Relaxed surfaces of AsLa3S2 (I4/mmm)

Miller indices refer to the conventional cell with roughly a = 4.2 Å, c = 18.0 Å. A slab's termination, or an adsorbate's site, needn't be the most stable one. Unless it was free, the lattice is the bulk crystal's, which may come from another functional.

A (001) slab with La2S2 beyond the crystal's formula (1 As, 5 La and 4 S atoms), relaxed in r2SCAN:
10
Lattice="4.2447 0 0 0 4.2447 0 0 0 27.5993" pbc="T T F"
S 0 0 7.733
La 2.122 2.122 8.002
La 0 0 10.756
S 2.122 2.122 10.828
As 0 0 13.8
La 2.122 2.122 13.8
La 0 0 16.844
S 2.122 2.122 16.772
La 2.122 2.122 19.597
S 0 0 19.866

A (001) slab (2 As, 6 La and 4 S atoms), relaxed in r2SCAN:
12
Lattice="4.2447 0 0 0 4.2447 0 0 0 30.6425" pbc="T T F"
S 2.122 2.122 7.759
La 0 0 7.957
As 0 0 10.833
La 2.122 2.122 10.839
La 0 0 13.822
S 2.122 2.122 13.852
S 0 0 16.79
La 2.122 2.122 16.821
La 0 0 19.804
As 2.122 2.122 19.81
La 2.122 2.122 22.685
S 0 0 22.884

A (001) slab with La2S4 beyond the crystal's formula (2 As, 8 La and 8 S atoms), relaxed in r2SCAN:
18
Lattice="4.2447 0 0 0 8.4895 0 0 0 27.5993" pbc="T T F"
La 2.122 6.367 7.797
S 0 4.515 7.959
S 0 8.219 7.959
La 0 0.071 10.701
La 0 4.174 10.701
S 2.122 6.367 10.723
S 2.122 2.122 10.87
As 0 0 13.8
La 2.122 2.122 13.842
As 0 4.245 13.8
La 2.122 6.367 13.757
S 2.122 6.367 16.729
S 2.122 2.122 16.876
La 0 4.316 16.898
La 0 8.419 16.898
S 0 0.27 19.64
S 0 3.975 19.64
La 2.122 2.122 19.803

A (001) slab with La4S2 beyond the crystal's formula (1 As, 7 La and 4 S atoms), relaxed in r2SCAN:
12
Lattice="4.2447 0 0 0 4.2447 0 0 0 33.6109" pbc="T T F"
La 0 0 8.175
La 2.122 2.122 10.777
S 0 0 10.916
La 0 0 13.773
S 2.122 2.122 13.785
As 0 0 16.805
La 2.122 2.122 16.805
La 0 0 19.838
S 2.122 2.122 19.825
S 0 0 22.695
La 2.122 2.122 22.834
La 0 0 25.436
